Relaxed surfaces of LiTa3Os4 (I4/mmm)

Miller indices refer to the conventional cell with roughly a = 4.4 Å, c = 12.4 Å. A slab's termination, or an adsorbate's site, needn't be the most stable one. Unless it was free, the lattice is the bulk crystal's, which may come from another functional.

A (001) slab with Li4Os4Ta2 beyond the crystal's formula (Li5Os8Ta5), relaxed in r2SCAN:
18
Lattice="4.4288 0 0 0 4.4288 0 0 0 27.297" pbc="T T F"
Li 0 0 7.512
Li 2.214 2.214 7.465
Os 2.214 0 9.09
Os 0 2.214 9.09
Ta 2.214 2.214 10.47
Ta 0 0 10.562
Os 2.214 0 12.123
Os 0 2.214 12.123
Li 0 0 13.648
Ta 2.214 2.214 13.648
Os 2.214 0 15.174
Os 0 2.214 15.174
Ta 0 0 16.735
Ta 2.214 2.214 16.827
Os 2.214 0 18.207
Os 0 2.214 18.207
Li 0 0 19.785
Li 2.214 2.214 19.832

A (001) slab with Li4 beyond the crystal's formula (Li8Os16Ta12), relaxed in r2SCAN:
36
Lattice="6.2633 0 0 0 6.2633 0 0 0 27.297" pbc="T T F"
Li 3.132 0 7.347
Li 0 3.132 7.347
Li 0 0 7.441
Ta 3.132 3.132 7.622
Os 1.599 1.599 9.008
Os 4.665 1.599 9.008
Os 1.599 4.665 9.008
Os 4.665 4.665 9.008
Ta 0 0 10.532
Ta 3.132 0 10.456
Ta 0 3.132 10.456
Ta 3.132 3.132 10.664
Os 1.554 1.554 12.104
Os 4.709 1.554 12.104
Os 1.554 4.709 12.104
Os 4.709 4.709 12.104
Li 0 0 13.648
Ta 3.132 0 13.648
Ta 0 3.132 13.648
Li 3.132 3.132 13.648
Os 1.554 1.554 15.193
Os 4.709 1.554 15.193
Os 1.554 4.709 15.193
Os 4.709 4.709 15.193
Ta 3.132 3.132 16.633
Ta 0 0 16.765
Ta 3.132 0 16.841
Ta 0 3.132 16.841
Os 1.599 1.599 18.289
Os 4.665 1.599 18.289
Os 1.599 4.665 18.289
Os 4.665 4.665 18.289
Ta 3.132 3.132 19.674
Li 0 0 19.856
Li 3.132 0 19.95
Li 0 3.132 19.95

A (001) slab with Li2Os2Ta2 beyond the crystal's formula (Li3Os6Ta5), relaxed in r2SCAN:
14
Lattice="4.4288 0 0 0 4.4288 0 0 0 24.2045" pbc="T T F"
Li 0 2.214 6.738
Os 2.214 0 7.648
Ta 0 0 8.956
Ta 2.214 2.214 9.01
Os 0 2.214 10.511
Os 2.214 0 10.597
Ta 0 0 12.102
Li 2.214 2.214 12.102
Os 2.214 0 13.607
Os 0 2.214 13.694
Ta 0 0 15.248
Ta 2.214 2.214 15.194
Os 2.214 0 16.556
Li 0 2.214 17.466

A (001) slab with Li5Ta beyond the crystal's formula (Li6Os4Ta4), relaxed in r2SCAN:
14
Lattice="4.4288 0 0 0 4.4288 0 0 0 24.1909" pbc="T T F"
Li 2.214 0 6.909
Li 0 2.214 6.909
Li 0 0 8.882
Ta 2.214 2.214 9.065
Os 2.214 0 10.465
Os 0 2.214 10.465
Ta 0 0 11.991
Ta 2.214 2.214 12.2
Os 2.214 0 13.726
Os 0 2.214 13.726
Ta 0 0 15.126
Li 2.214 2.214 15.309
Li 2.214 0 17.281
Li 0 2.214 17.281

A (001) slab with LiTa beyond the crystal's formula (Li3Os8Ta7), relaxed in r2SCAN:
18
Lattice="4.4288 0 0 0 4.4288 0 0 0 27.297" pbc="T T F"
Li 2.214 2.214 7.251
Ta 0 0 7.579
Os 2.214 0 8.926
Os 0 2.214 8.926
Ta 2.214 2.214 10.48
Ta 0 0 10.627
Os 2.214 0 12.105
Os 0 2.214 12.105
Li 0 0 13.648
Ta 2.214 2.214 13.648
Os 2.214 0 15.192
Os 0 2.214 15.192
Ta 0 0 16.67
Ta 2.214 2.214 16.817
Os 2.214 0 18.371
Os 0 2.214 18.371
Ta 0 0 19.718
Li 2.214 2.214 20.046
